Relaxed surfaces of Ti4Be3AlN7 (P3m1)

Miller indices refer to the conventional cell with roughly a = 3.0 Å, c = 17.0 Å. A slab's termination, or an adsorbate's site, needn't be the most stable one. Unless it was free, the lattice is the bulk crystal's, which may come from another functional.

A (01-13) slab (5 Al, 15 Be, 35 N and 20 Ti atoms), relaxed in PBEsol with the first 29 atoms held:
75
Lattice="2.9631 0 0 -1.4816 18.6986 0 0 0 27.2333" pbc="T T F"
Ti 0 6.29 11.561
N 1.482 7.728 11.85
Be 0 17.723 12.027
Ti 0 9.152 12.145
N 0 13.208 12.19
N 1.482 10.674 12.396
N 1.482 18.625 12.558
N 0 16.211 12.71
Ti 1.482 1.537 12.769
Be 0 11.707 12.868
N 0 2.94 13.074
Ti 1.482 4.371 13.366
Be 1.482 16.728 13.415
Al 0 14.463 13.5
N 0 5.86 13.632
Ti 1.482 7.347 13.899
N 0 8.784 14.188
Be 0 0.081 14.366
Ti 1.482 10.209 14.483
N 1.482 14.264 14.529
N 0 11.73 14.735
N 1.482 0.983 14.897
N 1.482 17.267 15.049
Ti 0 2.594 15.108
Be 1.482 12.764 15.206
N 1.482 3.997 15.413
Ti 0 5.427 15.705
Al 1.482 15.52 15.838
Be 0 17.785 15.754
Be 0 15.806 7.619
N 1.482 16.6 7.956
N 0 14.263 8.067
N 0 0.895 8.299
Ti 0 18.23 8.298
Be 1.482 14.775 8.728
Ti 1.482 2.284 8.801
Al 0 12.644 8.804
N 0 3.785 8.911
Ti 1.482 5.198 9.344
N 0 6.669 9.422
N 1.482 12.092 9.68
Be 1.482 16.702 9.761
Ti 1.482 8.045 9.901
N 0 9.569 10.11
N 0 17.591 10.245
Be 1.482 10.543 10.413
N 1.482 15.15 10.415
Ti 0 0.509 10.455
N 1.482 1.918 10.75
Ti 0 3.33 11.04
Al 1.482 13.369 11.143
Be 0 15.633 11.121
N 1.482 4.809 11.287
N 1.482 6.91 15.984
Ti 0 8.401 16.239
N 1.482 9.81 16.515
Be 1.482 1.217 16.66
Ti 0 11.211 16.766
N 0 15.38 16.883
N 1.482 12.766 17.039
N 0 2.007 17.193
Ti 1.482 3.671 17.376
N 0 18.378 17.414
Be 0 13.862 17.507
Be 0 0.265 17.751
N 0 5.029 17.841
Ti 1.482 6.515 17.929
N 0 7.936 18.364
Al 0 16.59 18.389
Ti 1.482 9.428 18.464
N 0 10.855 18.893
Ti 1.482 12.308 18.957
N 0 13.704 19.306
N 1.482 16.287 19.333
Be 1.482 14.751 19.549

A (01-12) slab (5 Al, 15 Be, 35 N and 20 Ti atoms), relaxed in PBEsol with the first 33 atoms held:
75
Lattice="2.9631 0 0 0 17.7964 0 0 0 28.4196" pbc="T T F"
Ti 0 7.842 11.691
N 1.482 16.786 11.677
N 0 1.403 11.843
N 1.482 9.23 12.166
Al 1.482 14.95 12.23
Ti 1.482 2.972 12.264
Be 0 17.206 12.444
Ti 0 10.603 12.646
N 0 4.323 12.751
N 1.482 12.078 13.095
Ti 1.482 5.703 13.228
N 0 14.617 13.224
Be 0 1.319 13.656
N 0 7.144 13.688
Be 0 13.041 13.698
Ti 1.482 8.582 14.148
N 0 17.526 14.134
N 1.482 2.143 14.301
N 0 9.97 14.623
Ti 0 3.712 14.721
Al 0 15.69 14.687
Be 1.482 0.15 14.901
Ti 1.482 11.343 15.103
N 1.482 5.063 15.208
N 0 12.818 15.552
Ti 0 6.443 15.686
N 1.482 15.357 15.681
Be 1.482 2.059 16.113
N 1.482 7.884 16.145
Be 1.482 13.781 16.155
N 1.482 0.47 16.591
Ti 0 9.322 16.605
N 0 2.883 16.758
Ti 1.482 1.646 7.562
N 0 2.944 7.766
Ti 1.482 4.284 8.442
N 0 5.726 8.738
Be 0 17.669 8.734
Ti 1.482 7.06 9.345
N 0 16.143 9.262
N 1.482 0.697 9.401
N 0 8.509 9.627
Ti 0 2.242 9.827
Al 0 14.457 9.802
Be 1.482 16.593 9.963
N 1.482 3.62 10.312
Ti 1.482 9.821 10.283
N 1.482 13.832 10.63
N 0 11.28 10.691
Ti 0 4.976 10.802
Be 1.482 12.225 11.15
Be 1.482 0.605 11.232
N 1.482 6.42 11.208
N 1.482 10.682 17.064
Al 1.482 16.433 17.196
Be 0 0.815 17.392
Ti 1.482 4.394 17.444
Ti 0 12.038 17.496
N 0 5.831 17.715
Ti 1.482 7.265 18.035
N 1.482 13.529 17.986
N 0 16.126 18.197
Be 0 2.804 18.558
Be 0 14.545 18.594
N 0 8.593 18.655
Ti 1.482 10.038 18.944
N 1.482 3.399 19.004
N 0 1.148 19.088
Be 1.482 1.742 19.453
N 0 11.392 19.554
Ti 1.482 12.818 19.826
Al 0 17.13 19.86
N 0 14.126 20.366
N 1.482 16.665 20.745
Be 1.482 15.128 20.762

A (01-15) slab (5 Al, 15 Be, 35 N and 20 Ti atoms), relaxed in PBEsol with the first 29 atoms held:
75
Lattice="2.9631 0 0 -1.4816 21.3307 0 0 0 25.3736" pbc="T T F"
N 0 15.857 11.299
N 0 12.813 11.45
Be 1.482 16.516 11.874
N 1.482 10.386 12.207
N 1.482 7.392 12.32
Ti 0 8.846 12.295
N 1.482 4.417 12.418
Ti 0 5.926 12.353
Be 0 11.498 12.44
Be 1.482 18.726 12.351
Ti 0 0.01 12.524
N 1.482 1.445 12.514
Ti 0 2.905 12.485
Al 0 14.325 12.453
N 0 19.723 12.671
N 1.482 17.4 13.349
N 1.482 14.356 13.5
Be 0 18.06 13.924
Ti 1.482 10.39 14.345
N 0 11.929 14.257
Ti 1.482 7.469 14.403
N 0 8.935 14.37
Be 0 20.27 14.401
Ti 1.482 4.449 14.535
N 0 5.96 14.468
Be 1.482 13.041 14.49
Al 1.482 15.869 14.503
Ti 1.482 1.553 14.574
N 0 2.989 14.564
N 0 9.471 7.027
Be 0 8.02 7.586
N 1.482 7.1 8.042
N 1.482 4.197 8.163
N 1.482 1.301 8.27
Ti 0 5.638 8.282
N 0 19.685 8.328
Ti 0 2.76 8.394
Al 0 10.53 8.456
Ti 1.482 21.154 8.485
Be 1.482 15.778 8.55
N 0 16.768 8.573
Ti 1.482 18.314 8.583
N 1.482 11.167 9.325
N 1.482 14.402 9.338
Be 0 14.857 9.916
Ti 1.482 7.342 10.143
Ti 1.482 4.369 10.326
N 0 5.856 10.263
N 0 8.869 10.255
Al 1.482 12.763 10.279
Be 0 17.154 10.298
Ti 1.482 1.343 10.445
N 0 2.852 10.369
Be 1.482 9.956 10.477
Ti 0 19.807 10.496
N 1.482 21.238 10.466
N 1.482 18.192 10.619
N 1.482 21.262 14.667
N 0 18.925 15.411
N 0 15.88 15.629
Be 1.482 19.578 15.975
Ti 0 11.845 16.249
N 1.482 13.399 16.242
Be 0 14.339 16.208
Ti 0 8.988 16.359
Ti 0 3.134 16.538
Ti 0 6.032 16.453
N 1.482 10.467 16.511
Be 0 0.637 16.632
N 1.482 7.504 16.573
N 1.482 1.604 16.664
N 1.482 4.576 16.697
Al 0 17.428 16.692
N 1.482 20.496 17.432
Be 0 20.386 17.777
